Relaxed point defects in VMg2N3 (C2/c)

Each is one defect in a periodic cell, named by the atoms that it adds and removes. Nearby atoms may have rearranged, and its site needn't be the most stable one. Unless it was free, the lattice is the bulk crystal's, which may come from another functional.

One N vacancy (Mg32N47V16, net moment 1 μB), relaxed in r2SCAN:
95
Lattice="3.7661 0 -9.5243 -5.2365 -8.9776 -0.1456 -5.2365 8.9776 -0.1456" pbc="T T T"
N -5.53 0.671 -9.712
N -2.888 5.16 -9.66
N -2.701 -6.886 -9.561
N -0.091 -5.149 -9.561
N -2.895 -3.81 -9.616
N -5.309 -2.394 -9.625
N 2.564 -0.677 -9.554
N -0.294 0.679 -9.571
N -2.697 2.11 -9.563
N -0.041 3.816 -9.621
N -0.101 -2.402 -9.456
V -1.949 -8.341 -8.768
V -4.558 -3.843 -8.829
V -1.956 0.674 -8.767
V 0.689 -3.837 -8.672
Mg -1.965 -2.232 -8.484
Mg -4.61 -0.792 -8.523
Mg -4.543 2.214 -8.539
Mg -2.001 3.71 -8.463
Mg -1.919 6.689 -8.462
Mg -1.993 -5.295 -8.446
Mg 0.607 -0.791 -8.391
Mg 0.698 2.205 -8.388
N -3.841 -5.154 -7.255
N -6.474 -0.67 -7.338
N -3.6 0.68 -7.323
N -6.267 2.396 -7.255
N -3.887 3.829 -7.263
N -3.621 -2.095 -7.16
N -1.222 -0.679 -7.192
N 1.617 0.674 -7.169
N -0.996 5.165 -7.235
N -3.645 6.871 -7.195
N -1.017 2.4 -7.121
V -2.849 -0.603 -6.362
V -2.912 8.332 -6.386
V -0.285 3.844 -6.309
Mg -5.481 -2.204 -6.152
Mg -5.56 0.747 -6.151
V -5.347 3.485 -6.189
Mg -2.878 -6.685 -6.075
Mg -2.833 2.258 -6.067
Mg -2.957 5.276 -6.083
Mg -2.998 -3.698 -6.037
Mg -0.232 -2.221 -6.004
Mg -0.331 0.794 -6.004
N -7.416 0.669 -4.959
N -1.934 -5.157 -4.881
N -4.797 -3.82 -4.865
N -7.202 -2.403 -4.868
N -4.587 -0.678 -4.907
N -4.654 2.247 -4.94
N -1.929 3.81 -4.864
N -4.79 5.18 -4.868
N -4.583 -6.887 -4.794
N -1.958 -2.397 -4.752
N 0.69 -0.681 -4.797
N -2.181 0.667 -4.842
V -6.46 -3.85 -4.071
V -3.835 -8.339 -4.006
V -1.206 -3.836 -3.944
V -3.88 0.529 -3.863
Mg -6.519 -0.79 -3.772
Mg -6.448 2.204 -3.757
Mg -3.893 -5.285 -3.682
Mg -3.807 -2.302 -3.691
Mg -3.875 3.709 -3.688
Mg -3.806 6.695 -3.692
Mg -1.271 -0.779 -3.649
Mg -1.206 2.182 -3.634
N -8.353 -0.661 -2.577
N -5.503 0.714 -2.571
N -5.738 -5.159 -2.489
N -2.88 -3.795 -2.474
N -3.105 -0.657 -2.453
N -8.144 2.42 -2.466
N -5.733 3.835 -2.507
N -2.871 5.17 -2.47
N -5.528 -2.088 -2.404
N -0.26 0.683 -2.408
N -2.916 2.4 -2.354
N -5.524 6.897 -2.423
V -7.373 3.878 -1.691
V -4.813 -0.652 -1.608
V -4.784 8.342 -1.627
V -2.16 3.84 -1.542
Mg -7.38 -2.194 -1.384
Mg -7.448 0.805 -1.398
Mg -4.75 -6.68 -1.306
Mg -4.83 -3.701 -1.29
Mg -4.75 2.298 -1.316
Mg -4.819 5.294 -1.316
Mg -2.132 -2.192 -1.244
Mg -2.209 0.797 -1.246
N -6.441 -0.654 -0.185
